Relaxed surfaces of PrNiGa (Pnma)

Miller indices refer to the conventional cell with roughly a = 7.2 Å, b = 4.5 Å, c = 7.1 Å. A slab's termination, or an adsorbate's site, needn't be the most stable one. Unless it was free, the lattice is the bulk crystal's, which may come from another functional.

A (101) slab (8 Ga, 8 Ni and 8 Pr atoms), relaxed in RPBE:
24
Lattice="4.6174 0 0 0 10.2936 0 0 0 24.2269" pbc="T T F"
Pr 3.463 0.694 7.91
Pr 1.154 5.609 8.058
Ga 3.463 7.789 8.185
Ni 1.154 2.581 8.631
Ga 3.463 3.597 8.969
Ni 1.154 8.505 9.017
Ni 3.463 5.926 9.944
Ga 1.154 0.557 9.987
Ni 3.463 1.619 10.73
Ga 1.154 6.771 10.95
Pr 3.463 8.956 11.045
Pr 1.154 3.516 11.26
Pr 3.463 5.746 12.967
Pr 1.154 0.307 13.182
Ga 3.463 2.491 13.276
Ni 1.154 7.643 13.497
Ga 3.463 8.705 14.239
Ni 1.154 3.337 14.283
Ni 3.463 0.757 15.21
Ga 1.154 5.666 15.258
Ni 3.463 6.681 15.596
Ga 1.154 1.474 16.042
Pr 3.463 3.654 16.169
Pr 1.154 8.569 16.317

A (101) slab with C added as an adsorbate (1 C, 16 Ga, 16 Ni and 16 Pr atoms), relaxed in RPBE with the first 26 atoms held:
49
Lattice="9.2348 0 0 0 10.2936 0 0 0 24.2269" pbc="T T F"
Pr 3.463 0.694 6.66
Pr 8.08 0.694 6.66
Pr 1.154 5.609 6.808
Pr 5.772 5.609 6.808
Ga 3.463 7.789 6.935
Ga 8.08 7.789 6.935
Ni 1.154 2.581 7.381
Ni 5.772 2.581 7.381
Ga 3.463 3.597 7.719
Ga 8.08 3.597 7.719
Ni 1.154 8.505 7.767
Ni 5.772 8.505 7.767
Ga 1.154 0.557 8.737
Ga 5.772 0.557 8.737
Ni 3.463 5.926 8.694
Ni 8.08 5.926 8.694
Ni 3.463 1.619 9.48
Ni 8.08 1.619 9.48
Ga 1.154 6.771 9.7
Ga 5.772 6.771 9.7
Pr 3.463 8.956 9.795
Pr 8.08 8.956 9.795
Pr 1.154 3.516 10.01
Pr 5.772 3.516 10.01
Pr 3.463 5.746 11.717
Pr 8.08 5.746 11.717
Pr 1.157 0.331 11.961
Pr 5.769 0.331 11.961
Ga 8.08 2.518 12.01
Ga 3.463 2.48 12.136
Ni 1.106 7.673 12.174
Ni 5.82 7.673 12.174
Ga 3.463 8.642 12.829
Ga 8.08 8.706 12.933
Ni 1.127 3.457 13.012
Ni 5.799 3.457 13.012
Ni 8.08 0.786 13.948
Ga 1.214 5.778 14.022
Ga 5.713 5.778 14.022
Ni 8.08 6.68 14.334
Ni 3.463 0.376 14.363
Ni 3.463 6.931 14.548
Ga 1.228 1.55 14.754
Ga 5.698 1.55 14.754
Pr 8.08 3.684 14.877
Pr 3.463 3.753 14.937
C 3.463 8.878 14.931
Pr 1.007 8.674 15.179
Pr 5.919 8.674 15.179

A (101) slab with C added as an adsorbate (1 C, 16 Ga, 16 Ni and 16 Pr atoms), relaxed in RPBE with the first 26 atoms held:
49
Lattice="9.2348 0 0 0 10.2936 0 0 0 24.2269" pbc="T T F"
Pr 3.463 0.694 6.66
Pr 8.08 0.694 6.66
Pr 1.154 5.609 6.808
Pr 5.772 5.609 6.808
Ga 3.463 7.789 6.935
Ga 8.08 7.789 6.935
Ni 1.154 2.581 7.381
Ni 5.772 2.581 7.381
Ga 3.463 3.597 7.719
Ga 8.08 3.597 7.719
Ni 1.154 8.505 7.767
Ni 5.772 8.505 7.767
Ga 1.154 0.557 8.737
Ga 5.772 0.557 8.737
Ni 3.463 5.926 8.694
Ni 8.08 5.926 8.694
Ni 3.463 1.619 9.48
Ni 8.08 1.619 9.48
Ga 1.154 6.771 9.7
Ga 5.772 6.771 9.7
Pr 3.463 8.956 9.795
Pr 8.08 8.956 9.795
Pr 1.154 3.516 10.01
Pr 5.772 3.516 10.01
Pr 3.463 5.746 11.717
Pr 8.08 5.746 11.717
Pr 5.772 0.352 11.928
Pr 1.154 0.362 11.954
Ga 3.43 2.532 12.081
Ga 8.113 2.532 12.081
Ni 5.772 7.65 12.263
Ni 1.154 7.661 12.3
Ni 5.772 3.293 13.007
Ni 1.154 3.368 12.971
Ga 3.485 8.747 12.991
Ga 8.059 8.747 12.991
Ga 5.772 5.675 13.937
Ni 3.482 0.782 14.007
Ni 8.062 0.782 14.007
Ga 1.154 5.682 14.274
Ni 3.484 6.711 14.314
Ni 8.06 6.711 14.314
Ga 5.772 1.386 14.805
Ga 1.154 1.566 14.832
C 1.154 3.682 14.912
Pr 1.154 8.678 15.045
Pr 3.546 3.682 15.098
Pr 7.998 3.682 15.098
Pr 5.772 8.513 15.099

A (101) slab (16 Ga, 16 Ni and 16 Pr atoms), relaxed in RPBE with the first 26 atoms held:
48
Lattice="9.2348 0 0 0 10.2936 0 0 0 24.2269" pbc="T T F"
Pr 3.463 0.694 6.66
Pr 8.08 0.694 6.66
Pr 1.154 5.609 6.808
Pr 5.772 5.609 6.808
Ga 3.463 7.789 6.935
Ga 8.08 7.789 6.935
Ni 1.154 2.581 7.381
Ni 5.772 2.581 7.381
Ga 3.463 3.597 7.719
Ga 8.08 3.597 7.719
Ni 1.154 8.505 7.767
Ni 5.772 8.505 7.767
Ga 1.154 0.557 8.737
Ga 5.772 0.557 8.737
Ni 3.463 5.926 8.694
Ni 8.08 5.926 8.694
Ni 3.463 1.619 9.48
Ni 8.08 1.619 9.48
Ga 1.154 6.771 9.7
Ga 5.772 6.771 9.7
Pr 3.463 8.956 9.795
Pr 8.08 8.956 9.795
Pr 1.154 3.516 10.01
Pr 5.772 3.516 10.01
Pr 3.463 5.746 11.717
Pr 8.08 5.746 11.717
Pr 1.155 0.307 11.929
Pr 5.771 0.307 11.929
Ga 3.463 2.494 12.038
Ga 8.08 2.492 12.032
Ni 1.153 7.639 12.259
Ni 5.773 7.639 12.259
Ni 1.156 3.338 13.034
Ni 5.77 3.338 13.034
Ga 3.463 8.707 12.99
Ga 8.08 8.71 12.994
Ni 3.463 0.754 13.967
Ni 8.08 0.763 13.959
Ga 1.154 5.662 14.008
Ga 5.772 5.662 14.008
Ni 3.463 6.679 14.342
Ni 8.08 6.681 14.34
Ga 1.152 1.48 14.788
Ga 5.774 1.48 14.788
Pr 3.463 3.653 14.931
Pr 8.08 3.655 14.926
Pr 1.157 8.571 15.066
Pr 5.769 8.571 15.066

A (101) slab with CH3 added as an adsorbate (1 C, 16 Ga, 3 H, 16 Ni and 16 Pr atoms), relaxed in RPBE with the first 26 atoms held:
52
Lattice="9.2348 0 0 0 10.2936 0 0 0 24.2269" pbc="T T F"
Pr 3.463 0.694 6.66
Pr 8.08 0.694 6.66
Pr 1.154 5.609 6.808
Pr 5.772 5.609 6.808
Ga 3.463 7.789 6.935
Ga 8.08 7.789 6.935
Ni 1.154 2.581 7.381
Ni 5.772 2.581 7.381
Ga 3.463 3.597 7.719
Ga 8.08 3.597 7.719
Ni 1.154 8.505 7.767
Ni 5.772 8.505 7.767
Ga 1.154 0.557 8.737
Ga 5.772 0.557 8.737
Ni 3.463 5.926 8.694
Ni 8.08 5.926 8.694
Ni 3.463 1.619 9.48
Ni 8.08 1.619 9.48
Ga 1.154 6.771 9.7
Ga 5.772 6.771 9.7
Pr 3.463 8.956 9.795
Pr 8.08 8.956 9.795
Pr 1.154 3.516 10.01
Pr 5.772 3.516 10.01
Pr 3.463 5.746 11.717
Pr 8.08 5.746 11.717
Pr 1.16 0.288 11.941
Pr 5.766 0.288 11.941
Ga 3.463 2.494 12.008
Ga 8.08 2.474 12.033
Ni 1.166 7.65 12.221
Ni 5.76 7.65 12.221
Ni 1.158 3.352 13.003
Ni 5.768 3.352 13.003
Ga 3.463 8.65 12.977
Ga 8.08 8.687 13.006
Ni 3.463 0.762 13.919
Ni 8.08 0.72 13.978
Ga 1.189 5.69 13.984
Ga 5.737 5.69 13.984
Ni 8.08 6.689 14.376
Ni 3.463 6.746 14.629
Ga 1.138 1.494 14.768
Ga 5.788 1.494 14.768
Pr 3.463 3.657 14.899
Pr 8.08 3.701 14.895
Pr 1.189 8.589 15.11
Pr 5.737 8.589 15.11
C 3.463 7.599 16.555
H 3.463 8.708 16.727
H 2.602 7.219 17.145
H 4.324 7.219 17.145

A (101) slab with CH3 added as an adsorbate (1 C, 16 Ga, 3 H, 16 Ni and 16 Pr atoms), relaxed in RPBE with the first 26 atoms held:
52
Lattice="9.2348 0 0 0 10.2936 0 0 0 24.2269" pbc="T T F"
Pr 3.463 0.694 6.66
Pr 8.08 0.694 6.66
Pr 1.154 5.609 6.808
Pr 5.772 5.609 6.808
Ga 3.463 7.789 6.935
Ga 8.08 7.789 6.935
Ni 1.154 2.581 7.381
Ni 5.772 2.581 7.381
Ga 3.463 3.597 7.719
Ga 8.08 3.597 7.719
Ni 1.154 8.505 7.767
Ni 5.772 8.505 7.767
Ga 1.154 0.557 8.737
Ga 5.772 0.557 8.737
Ni 3.463 5.926 8.694
Ni 8.08 5.926 8.694
Ni 3.463 1.619 9.48
Ni 8.08 1.619 9.48
Ga 1.154 6.771 9.7
Ga 5.772 6.771 9.7
Pr 3.463 8.956 9.795
Pr 8.08 8.956 9.795
Pr 1.154 3.516 10.01
Pr 5.772 3.516 10.01
Pr 3.463 5.746 11.717
Pr 8.08 5.746 11.717
Pr 1.164 0.285 11.939
Pr 5.762 0.285 11.939
Ga 3.463 2.489 12.012
Ga 8.08 2.471 12.027
Ni 1.172 7.644 12.23
Ni 5.754 7.644 12.23
Ni 1.152 3.344 13.005
Ni 5.774 3.344 13.005
Ga 3.463 8.641 12.999
Ga 8.08 8.695 12.996
Ni 3.463 0.748 13.937
Ni 8.08 0.734 13.965
Ga 1.187 5.682 13.977
Ga 5.739 5.682 13.977
Ni 8.08 6.685 14.341
Ni 3.463 6.739 14.66
Ga 1.141 1.485 14.77
Ga 5.785 1.485 14.77
Pr 3.463 3.651 14.894
Pr 8.08 3.692 14.894
Pr 1.182 8.577 15.106
Pr 5.745 8.577 15.106
C 3.463 7.355 16.637
H 2.604 7.909 17.099
H 4.322 7.909 17.099
H 3.463 6.405 17.198

A (101) slab with CH3 added as an adsorbate (1 C, 16 Ga, 3 H, 16 Ni and 16 Pr atoms), relaxed in RPBE with the first 26 atoms held:
52
Lattice="9.2348 0 0 0 10.2936 0 0 0 24.2269" pbc="T T F"
Pr 3.463 0.694 6.66
Pr 8.08 0.694 6.66
Pr 1.154 5.609 6.808
Pr 5.772 5.609 6.808
Ga 3.463 7.789 6.935
Ga 8.08 7.789 6.935
Ni 1.154 2.581 7.381
Ni 5.772 2.581 7.381
Ga 3.463 3.597 7.719
Ga 8.08 3.597 7.719
Ni 1.154 8.505 7.767
Ni 5.772 8.505 7.767
Ga 1.154 0.557 8.737
Ga 5.772 0.557 8.737
Ni 3.463 5.926 8.694
Ni 8.08 5.926 8.694
Ni 3.463 1.619 9.48
Ni 8.08 1.619 9.48
Ga 1.154 6.771 9.7
Ga 5.772 6.771 9.7
Pr 3.463 8.956 9.795
Pr 8.08 8.956 9.795
Pr 1.154 3.516 10.01
Pr 5.772 3.516 10.01
Pr 3.463 5.746 11.717
Pr 8.08 5.746 11.717
Pr 1.135 0.286 11.949
Pr 5.791 0.285 11.949
Ga 3.464 2.48 12.008
Ga 8.081 2.49 12.035
Ni 1.159 7.629 12.238
Ni 5.764 7.627 12.243
Ga 3.461 8.696 12.894
Ni 1.169 3.365 13.026
Ni 5.76 3.365 13.027
Ga 8.082 8.701 13.117
Ni 3.461 0.757 13.936
Ni 8.078 0.753 13.956
Ga 1.139 5.705 14.017
Ga 5.788 5.703 14.02
Ni 3.466 6.645 14.245
Ni 8.08 6.662 14.378
Ga 1.143 1.499 14.769
Ga 5.777 1.498 14.769
Pr 3.462 3.652 14.91
Pr 8.081 3.674 14.924
Pr 1.503 8.62 15.244
Pr 5.422 8.623 15.236
C 3.402 8.542 17.182
H 2.718 7.741 17.542
H 3.033 9.5 17.602
H 4.324 8.332 17.767

A (101) slab with CH3 added as an adsorbate (1 C, 16 Ga, 3 H, 16 Ni and 16 Pr atoms), relaxed in RPBE with the first 26 atoms held:
52
Lattice="9.2348 0 0 0 10.2936 0 0 0 24.2269" pbc="T T F"
Pr 3.463 0.694 6.66
Pr 8.08 0.694 6.66
Pr 1.154 5.609 6.808
Pr 5.772 5.609 6.808
Ga 3.463 7.789 6.935
Ga 8.08 7.789 6.935
Ni 1.154 2.581 7.381
Ni 5.772 2.581 7.381
Ga 3.463 3.597 7.719
Ga 8.08 3.597 7.719
Ni 1.154 8.505 7.767
Ni 5.772 8.505 7.767
Ga 1.154 0.557 8.737
Ga 5.772 0.557 8.737
Ni 3.463 5.926 8.694
Ni 8.08 5.926 8.694
Ni 3.463 1.619 9.48
Ni 8.08 1.619 9.48
Ga 1.154 6.771 9.7
Ga 5.772 6.771 9.7
Pr 3.463 8.956 9.795
Pr 8.08 8.956 9.795
Pr 1.154 3.516 10.01
Pr 5.772 3.516 10.01
Pr 3.463 5.746 11.717
Pr 8.08 5.746 11.717
Pr 1.161 0.315 11.919
Pr 5.765 0.315 11.919
Ga 3.463 2.475 12.049
Ga 8.08 2.49 12.041
Ni 1.158 7.671 12.228
Ni 5.768 7.672 12.228
Ni 1.156 3.434 13.003
Ni 5.77 3.434 13.002
Ga 3.463 8.745 12.954
Ga 8.08 8.724 12.996
Ni 8.08 0.719 13.991
Ga 1.153 5.747 14.013
Ga 5.773 5.747 14.013
Ni 3.463 6.689 14.3
Ni 8.08 6.709 14.34
Ni 3.463 0.413 14.619
Ga 1.116 1.544 14.7
Ga 5.809 1.544 14.7
Pr 3.463 3.673 14.871
Pr 8.08 3.725 14.889
Pr 1.225 8.685 15.101
Pr 5.701 8.686 15.102
C 3.463 10.166 16.619
H 2.595 9.609 17.061
H 4.332 9.612 17.061
H 3.461 0.812 17.191

A (101) slab (12 Ga, 12 Ni and 12 Pr atoms), relaxed in r2SCAN:
36
Lattice="4.5671 0 0 0 10.0756 0 0 0 29.1185" pbc="T T F"
Pr 3.425 0.525 7.86
Pr 1.142 5.249 8.034
Ga 3.425 7.452 8.244
Ni 1.142 2.266 8.705
Ga 3.425 3.338 9.03
Ni 1.142 8.007 9.155
Ga 1.142 0.24 9.945
Ni 3.425 5.652 9.855
Ni 3.425 1.364 10.571
Ga 1.142 6.342 10.936
Pr 3.425 8.528 11.108
Pr 1.142 3.133 11.277
Pr 3.425 5.179 12.791
Ga 3.425 1.893 13.043
Pr 1.142 9.846 13.18
Ni 1.142 6.926 13.386
Ni 1.142 2.546 14.192
Ga 3.425 7.943 14.232
Ni 3.425 0.259 14.927
Ga 1.142 4.938 14.887
Ni 3.425 5.955 15.733
Pr 3.425 3.035 15.939
Ga 1.142 0.912 16.076
Pr 1.142 7.702 16.327
Pr 3.425 9.749 17.842
Pr 1.142 4.353 18.01
Ga 3.425 6.539 18.183
Ni 1.142 1.441 18.548
Ga 3.425 2.566 19.173
Ni 1.142 7.229 19.263
Ni 3.425 4.874 19.964
Ga 1.142 9.543 20.088
Ni 3.425 0.54 20.414
Ga 1.142 5.429 20.875
Pr 3.425 7.633 21.084
Pr 1.142 2.281 21.259
